Relaxed structures: I4/mcm CuAl2(211) on Pm-3m HfIr3(111)

3 cells of CuAl2(211) on 4 of HfIr3(111), with [1-31] along [1-21]; the film is strained by +0.7% and −3.8% in the plane and +2.1% along its normal. The learned potential PET-MAD placed the film on the substrate, for up to three pairs of terminations. DFT then relaxed up to 6 Å on each side of the interface, with the rest of the substrate held and the rest of the film rigid, and the same atoms of each slab alone.

The interface (60 Al, 30 Cu, 24 Hf and 72 Ir atoms), relaxed in r2SCAN+rVV10:
186
Lattice="0 9.6167 0 -11.1044 0 0 0 0 38.4" pbc="T T F"
Ir -11.103 1.603 7.425
Hf -8.326 1.599 7.45
Ir -5.551 1.603 7.425
Hf -2.774 1.599 7.45
Ir -9.721 3.999 7.424
Ir -6.941 4.003 7.424
Ir -4.169 3.999 7.424
Ir -1.388 4.003 7.424
Hf -11.103 6.408 7.45
Ir -8.327 6.412 7.425
Hf -5.55 6.408 7.45
Ir -2.775 6.412 7.425
Ir -9.717 8.812 7.424
Ir -6.945 8.808 7.424
Ir -4.165 8.812 7.424
Ir -1.393 8.808 7.424
Ir -9.714 0.806 9.641
Ir -6.942 0.802 9.64
Ir -4.161 0.806 9.641
Ir -1.39 0.802 9.64
Ir -8.33 3.201 9.64
Hf -5.558 3.208 9.627
Ir -2.778 3.201 9.64
Hf -0.006 3.208 9.627
Ir -9.718 5.61 9.64
Ir -6.938 5.614 9.641
Ir -4.166 5.61 9.64
Ir -1.385 5.614 9.641
Hf -8.334 8.017 9.627
Ir -5.554 8.009 9.64
Hf -2.782 8.017 9.627
Ir -0.002 8.009 9.64
Ir -8.328 0 11.911
Hf -5.552 0 11.911
Ir -2.776 0 11.911
Hf 0 0 11.911
Ir -9.716 2.404 11.911
Ir -6.94 2.404 11.911
Ir -4.164 2.404 11.911
Ir -1.388 2.404 11.911
Hf -8.328 4.808 11.911
Ir -5.552 4.808 11.911
Hf -2.776 4.808 11.911
Ir 0 4.808 11.911
Ir -9.716 7.213 11.911
Ir -6.94 7.213 11.911
Ir -4.164 7.213 11.911
Ir -1.388 7.213 11.911
Hf -8.331 1.603 14.171
Ir -5.557 1.603 14.193
Hf -2.782 1.6 14.169
Ir -0.003 1.613 14.193
Ir -9.721 4.002 14.199
Ir -6.939 3.999 14.193
Ir -4.174 3.99 14.191
Ir -1.388 4.002 14.195
Ir -8.325 6.414 14.185
Hf -5.556 6.401 14.151
Ir -2.782 6.414 14.18
Hf 0 6.409 14.151
Ir -9.713 8.811 14.19
Ir -6.949 8.812 14.177
Ir -4.16 8.811 14.186
Ir -1.387 8.818 14.183
Ir -9.715 0.813 16.442
Ir -9.707 5.623 16.434
Ir -6.953 5.586 16.433
Ir -4.166 5.582 16.403
Ir -1.37 5.623 16.431
Ir -5.56 8.014 16.395
Ir 0.001 7.998 16.42
Ir -6.962 0.794 16.463
Ir -4.161 0.8 16.47
Ir -1.405 0.809 16.454
Ir -8.332 3.194 16.476
Hf -5.565 3.173 16.484
Ir -2.785 3.185 16.462
Hf -0.027 3.209 16.503
Hf -8.305 8.022 16.485
Hf -2.756 8.024 16.455
Hf -8.345 4.801 18.648
Hf -2.733 4.854 18.555
Ir -4.196 7.165 18.56
Hf -5.58 9.549 18.582
Hf -11.095 9.597 18.554
Ir -9.761 2.412 18.719
Ir -5.565 4.773 18.709
Ir -11.085 4.901 18.706
Ir -6.847 7.128 18.732
Ir -9.716 7.205 18.683
Ir -2.787 0.009 18.766
Ir -4.186 2.382 18.833
Ir -7.021 2.341 18.876
Ir -1.445 2.416 18.9
Ir -8.369 9.586 18.913
Ir -1.415 7.243 19.052
Al -4.707 5.95 20.695
Al -8.153 7.402 20.695
Cu -3.436 8.024 20.696
Cu -10.913 1.476 20.767
Al -5.713 3.17 20.772
Al -0.357 3.78 20.82
Al -10.826 6.717 20.768
Al -7.066 0.645 20.925
Al -4.028 0.791 20.87
Al -8.634 2.75 20.907
Al -3.107 3.482 20.858
Cu -6.952 5.298 20.985
Al -1.352 9.053 21.015
Al -2.164 6.002 21.346
Cu -5.724 8.204 21.365
Al -9.653 9.293 21.383
Cu -9.29 4.995 21.586
Cu -1.871 1.729 21.798
Cu -3.988 2.284 22.818
Cu -0.232 5.426 22.828
Cu -7.651 8.678 22.818
Al -3.737 7.687 23.062
Al -11.066 1.312 23.224
Al -7.429 4.432 23.165
Al -4.496 4.694 23.222
Al -8.163 1.492 23.325
Al -5.502 0.283 23.354
Al -9.193 6.728 23.391
Al -0.702 7.857 23.354
Al -1.827 3.543 23.485
Al -6.289 6.848 23.706
Al -2.584 0.411 23.798
Al -9.968 3.661 23.802
Cu -5.963 2.662 24.004
Cu -2.262 5.913 23.992
Cu -9.648 9.09 24.029
Cu -7.936 3.155 25.218
Cu -4.266 6.369 25.159
Cu -0.537 9.566 25.224
Al -3.958 2.246 25.419
Al -0.254 5.442 25.418
Al -7.636 8.648 25.409
Al -9.506 1.21 25.833
Al -0.973 2.376 25.76
Al -5.804 4.416 25.833
Al -8.376 5.582 25.76
Al -2.103 7.621 25.833
Al -4.674 8.787 25.76
Al -6.53 1.35 26.148
Al -2.829 4.556 26.148
Al -10.232 7.761 26.148
Cu -2.545 0.414 26.367
Cu -9.948 3.62 26.367
Cu -6.246 6.825 26.367
Cu -4.532 0.892 27.574
Cu -0.831 4.098 27.574
Cu -8.234 7.303 27.574
Al -7.938 3.182 27.81
Al -4.236 6.388 27.81
Al -0.535 9.593 27.81
Al -8.68 0.089 28.119
Al -4.978 3.294 28.119
Al -1.277 6.5 28.119
Al -2.361 2.128 28.219
Al -9.764 5.333 28.219
Al -6.063 8.539 28.219
Al -10.487 2.31 28.495
Al -6.786 5.516 28.495
Al -3.084 8.721 28.495
Cu -6.566 1.355 28.708
Cu -2.865 4.561 28.708
Cu -10.268 7.767 28.708
Cu -8.557 1.832 30.011
Cu -4.856 5.038 30.011
Cu -1.154 8.243 30.011
Al -4.618 0.743 30.205
Al -0.917 3.949 30.205
Al -8.32 7.155 30.205
Al -6.389 3.054 30.536
Al -2.688 6.259 30.536
Al -10.091 9.465 30.536
Al -1.75 0.978 30.635
Al -9.153 4.184 30.635
Al -5.452 7.39 30.635
Al -3.479 3.135 30.691
Al -10.882 6.341 30.691
Al -7.181 9.546 30.691
Cu -10.699 2.145 31.039
Cu -6.997 5.35 31.039
Cu -3.296 8.556 31.039

The strained slab of I4/mcm CuAl2(211) alone (60 Al and 30 Cu atoms), relaxed in r2SCAN+rVV10:
90
Lattice="0 9.6167 0 -11.1044 0 0 0 0 24" pbc="T T F"
Cu -11.015 1.431 6.737
Cu -7.314 4.637 6.737
Cu -3.613 7.843 6.737
Al -7.075 0.507 7.075
Al -3.373 3.713 7.075
Al -10.776 6.918 7.074
Al -4.216 0.54 7.22
Al -8.886 2.617 7.174
Al -0.514 3.745 7.221
Al -5.185 5.823 7.174
Al -7.917 6.951 7.22
Al -1.483 9.028 7.173
Al -5.952 2.865 7.545
Al -2.25 6.071 7.545
Al -9.654 9.275 7.546
Cu -2.031 1.77 7.746
Cu -9.433 4.975 7.746
Cu -5.732 8.181 7.746
Cu -3.996 2.252 9.037
Cu -0.295 5.458 9.037
Cu -7.697 8.664 9.037
Al -0.061 1.309 9.267
Al -7.464 4.514 9.267
Al -3.762 7.72 9.267
Al -8.185 1.493 9.548
Al -4.484 4.698 9.548
Al -0.782 7.904 9.547
Al -5.571 0.296 9.682
Al -1.87 3.502 9.682
Al -9.273 6.707 9.682
Al -2.604 0.437 9.964
Al -10.007 3.643 9.964
Al -6.306 6.848 9.964
Cu -6.017 2.712 10.18
Cu -2.315 5.917 10.179
Cu -9.718 9.123 10.18
Cu -7.985 3.184 11.416
Cu -4.283 6.39 11.416
Cu -0.582 9.595 11.416
Al -4.011 2.244 11.635
Al -0.31 5.45 11.635
Al -7.713 8.656 11.635
Al -9.556 1.218 12.041
Al -1.024 2.384 11.967
Al -5.855 4.423 12.041
Al -8.427 5.589 11.967
Al -2.153 7.629 12.041
Al -4.725 8.795 11.967
Al -6.581 1.357 12.355
Al -2.88 4.563 12.355
Al -10.282 7.769 12.355
Cu -2.596 0.421 12.575
Cu -9.998 3.627 12.575
Cu -6.297 6.832 12.575
Cu -4.583 0.9 13.781
Cu -0.882 4.105 13.781
Cu -8.285 7.311 13.781
Al -7.988 3.189 14.018
Al -4.287 6.395 14.018
Al -0.585 9.601 14.018
Al -8.731 0.096 14.326
Al -5.029 3.302 14.326
Al -1.328 6.507 14.326
Al -2.412 2.135 14.427
Al -9.815 5.341 14.427
Al -6.113 8.546 14.427
Al -10.538 2.317 14.703
Al -6.837 5.523 14.703
Al -3.135 8.729 14.703
Cu -6.617 1.363 14.916
Cu -2.916 4.568 14.916
Cu -10.319 7.774 14.916
Cu -8.608 1.84 16.218
Cu -4.906 5.045 16.218
Cu -1.205 8.251 16.218
Al -4.669 0.751 16.413
Al -0.967 3.956 16.413
Al -8.37 7.162 16.413
Al -6.44 3.061 16.744
Al -2.738 6.266 16.744
Al -10.141 9.472 16.744
Al -1.801 0.986 16.843
Al -9.204 4.191 16.843
Al -5.502 7.397 16.843
Al -3.53 3.143 16.899
Al -10.933 6.348 16.899
Al -7.231 9.554 16.899
Cu -10.749 2.152 17.247
Cu -7.048 5.358 17.247
Cu -3.346 8.563 17.247
